Relaxed crystal structures

CaTi3O7 (Pnma), relaxed in HSE06:
{"group": "Pnma", "cell": {"a": 10.664, "b": 10.498, "c": 5.382}, "sites": [["Ca", "4c", 0.0715, 0.25, 0.1776], ["Ti", "4c", 0.284, 0.25, 0.6929], ["Ti", "8d", 0.19, 0.5249, 0.7015], ["O", "4c", 0.439, 0.25, 0.6767], ["O", "8d", 0.044, 0.5761, 0.7201], ["O", "8d", 0.2212, 0.1193, 0.4602], ["O", "8d", 0.2255, 0.1196, 0.9362]]}

CaCu2O4 (I41/a), relaxed in HSE06:
{"group": "I4_1/a", "origin": 2, "cell": {"a": 5.731, "c": 9.334}, "sites": [["Ca", "4a", 0, 0.25, 0.125], ["Cu", "8d", 0, 0, 0.5], ["O", "16f", 0.1415, 0.0219, 0.3255]]}

CaCu2O4 (I41/a), relaxed in r2SCAN:
{"group": "I4_1/a", "origin": 2, "cell": {"a": 5.706, "c": 9.391}, "sites": [["Ca", "4a", 0, 0.25, 0.125], ["Cu", "8d", 0, 0, 0.5], ["O", "16f", 0.1423, 0.0246, 0.3257]]}

Ca5Ga6O14 (Cmc21), relaxed in HSE06:
{"group": "Cmc2_1", "cell": {"a": 11.524, "b": 11.292, "c": 10.495}, "sites": [["Ca", "4a", 0, 0.0271, 0], ["Ca", "8b", 0.1429, 0.315, 0.0454], ["Ca", "8b", 0.1585, 0.4007, 0.4984], ["Ga", "4a", 0, 0.2001, 0.3045], ["Ga", "4a", 0, 0.4995, 0.2816], ["Ga", "8b", 0.1437, 0.1455, 0.7374], ["Ga", "8b", 0.2446, 0.0967, 0.2691], ["O", "4a", 0, 0.1129, 0.6736], ["O", "4a", 0, 0.2018, 0.1313], ["O", "4a", 0, 0.3533, 0.3682], ["O", "4a", 0, 0.4895, 0.1104], ["O", "8b", 0.1248, 0.1239, 0.3772], ["O", "8b", 0.1264, 0.4344, 0.8674], ["O", "8b", 0.1612, 0.1495, 0.9095], ["O", "8b", 0.2134, 0.2785, 0.6631], ["O", "8b", 0.235, 0.0286, 0.6556]]}

Ca2PtO4 (Cmmm), relaxed in HSE06:
{"group": "Cmmm", "cell": {"a": 6.8, "b": 9.207, "c": 3.212}, "sites": [["Ca", "4e", 0.25, 0.25, 0], ["Pt", "2c", 0.5, 0, 0.5], ["O", "4g", 0.3139, 0, 0], ["O", "4j", 0, 0.2778, 0.5]]}

Ca2PtO4 (P-62m), relaxed in HSE06:
{"group": "P-62m", "cell": {"a": 9.61, "c": 3.181}, "sites": [["Ca", "1a", 0, 0, 0], ["Ca", "2d", "1/3", "2/3", 0.5], ["Ca", "3g", 0.6783, 0, 0.5], ["Pt", "3f", 0.3183, 0, 0], ["O", "3g", 0.1786, 0, 0.5], ["O", "3g", 0.4437, 0, 0.5], ["O", "6j", 0.443, 0.2432, 0]]}

Ca2PtO4 (Pbam), relaxed in r2SCAN:
{"group": "Pbam", "cell": {"a": 5.736, "b": 9.49, "c": 3.226}, "sites": [["Ca", "4g", 0.0781, 0.3154, 0], ["Pt", "2b", 0, 0, 0.5], ["O", "4g", 0.2127, 0.048, 0], ["O", "4h", 0.137, 0.8026, 0.5]]}
